Relaxed structures: In0.375Al0.625P0.9375Sb0.0625/ZnS0.4375Te0.5625 on GaAs(110)

Each layer is strained to the substrate's lattice, and an alloy is one quasirandom cell.

A superlattice of the two layers (Al20In12P30S14Sb2Te18Zn32), relaxed in r2SCAN:
128
Lattice="7.9917 0 0 0 11.302 0 0 0 32.6034" pbc="T T T"
In 0.011 5.436 1.046
P 5.963 9.931 0.988
P 2.136 4.113 1.106
P 5.847 4.142 1.137
P 2.057 9.81 1.112
In 3.977 0.101 1.223
Al 3.966 5.561 1.206
In 0.041 11.29 1.206
P 0.007 1.657 3.101
Al 2.025 2.904 3.142
P 3.893 6.949 3.138
Al 2.18 8.569 3.119
In 5.823 8.565 3.069
Al 5.968 2.912 3.169
Sb 0.084 7.089 3.196
P 3.991 1.567 3.273
In 0.054 0.081 5.098
Al 3.976 0.105 5.145
P 2.018 4.23 5.137
P 5.973 4.278 5.15
Al 3.965 5.622 5.132
P 2.148 9.887 5.125
P 5.883 10.06 5.099
Al 0.025 5.522 5.239
P 3.984 1.536 7.003
P 0.111 7.067 7.001
In 5.97 8.445 7.044
P 0.014 1.633 7.104
Al 2.041 2.872 7.085
Al 5.951 2.87 7.078
P 3.906 6.955 7.106
Al 2.05 8.445 7.063
In 0.023 5.53 9.006
In 0.057 0.074 9.107
In 3.97 0.115 9.085
P 2.131 4.125 9.096
P 5.866 4.169 9.069
Al 3.969 5.611 9.086
P 2.04 9.769 9.065
P 5.988 9.944 9.068
P 0.014 1.649 11.096
Al 2.032 2.893 11.136
Al 5.969 2.908 11.099
P 3.897 6.922 11.088
Al 2.176 8.544 11.098
In 5.827 8.555 11.138
P 3.994 1.541 11.199
Sb 0.084 7.05 11.26
In 0.069 0.087 13.09
Al 3.965 0.137 13.113
P 5.967 4.239 13.099
Al 3.956 5.614 13.104
P 2.152 9.906 13.06
P 5.885 10.089 13.136
P 2.025 4.186 13.159
Al 0.03 5.481 13.307
Al 5.973 2.713 14.93
P 3.877 7.011 15.024
In 6 8.385 14.993
Al 2.027 8.468 14.969
P 3.968 1.432 15.067
Al 2.018 2.812 15.1
P 0.147 7.046 15.071
P 0.026 1.507 15.188
Zn 4.001 11.127 16.777
S 1.987 9.782 16.914
Zn 0.016 11.259 16.949
S 1.98 4.212 16.989
Te 6.016 4.272 17.046
Zn 3.821 5.74 16.985
Zn 0.181 5.789 17.01
S 6.029 9.865 17.061
Te 3.952 1.262 18.929
Zn 1.861 2.771 18.853
S 0.044 7.145 18.932
S 3.934 7.134 18.905
Zn 5.979 8.356 18.871
S 0.086 1.246 18.956
Zn 6.178 2.569 19.023
Zn 1.991 8.491 18.973
Zn 3.974 5.846 20.854
Zn 0.008 5.877 20.876
Zn 0.153 11.276 20.912
Te 1.974 4.229 21.012
Te 6.006 4.243 21.002
S 1.944 9.778 20.993
Te 6.006 9.797 21.045
Zn 3.797 11.146 21.05
Te 0.038 1.279 23.198
Te 3.926 1.285 23.201
Zn 5.983 2.837 23.177
Te 0.043 7.071 23.189
Te 3.949 7.077 23.195
Zn 1.976 8.743 23.159
Zn 1.972 2.992 23.35
Zn 6.012 8.6 23.364
S 1.961 4.238 25.326
S 1.964 9.79 25.311
S 6.018 9.816 25.328
Zn 3.979 10.991 25.259
Te 5.995 4.216 25.368
Zn 0.141 5.68 25.379
Zn 3.816 5.656 25.417
Zn 0.016 11.122 25.385
Zn 5.969 8.32 27.132
Zn 1.851 2.773 27.152
S 0.031 7.146 27.193
S 3.926 7.133 27.244
S 0.074 1.245 27.26
Te 3.948 1.275 27.277
Zn 1.977 8.481 27.307
Zn 6.173 2.58 27.389
Zn 7.972 5.888 29.128
Zn 3.983 5.811 29.166
Zn 0.152 11.243 29.212
Te 1.952 4.256 29.298
Te 6.009 9.751 29.318
Zn 3.798 11.07 29.344
Te 6.013 4.243 29.387
S 1.937 9.729 29.373
Te 0.024 1.423 31.395
Te 3.968 1.388 31.376
Te 0.021 7.114 31.418
Te 3.973 7.008 31.556
Zn 2.021 8.746 31.618
Zn 2.025 3.042 31.661
Zn 5.963 3.003 31.718
Zn 5.97 8.648 31.698
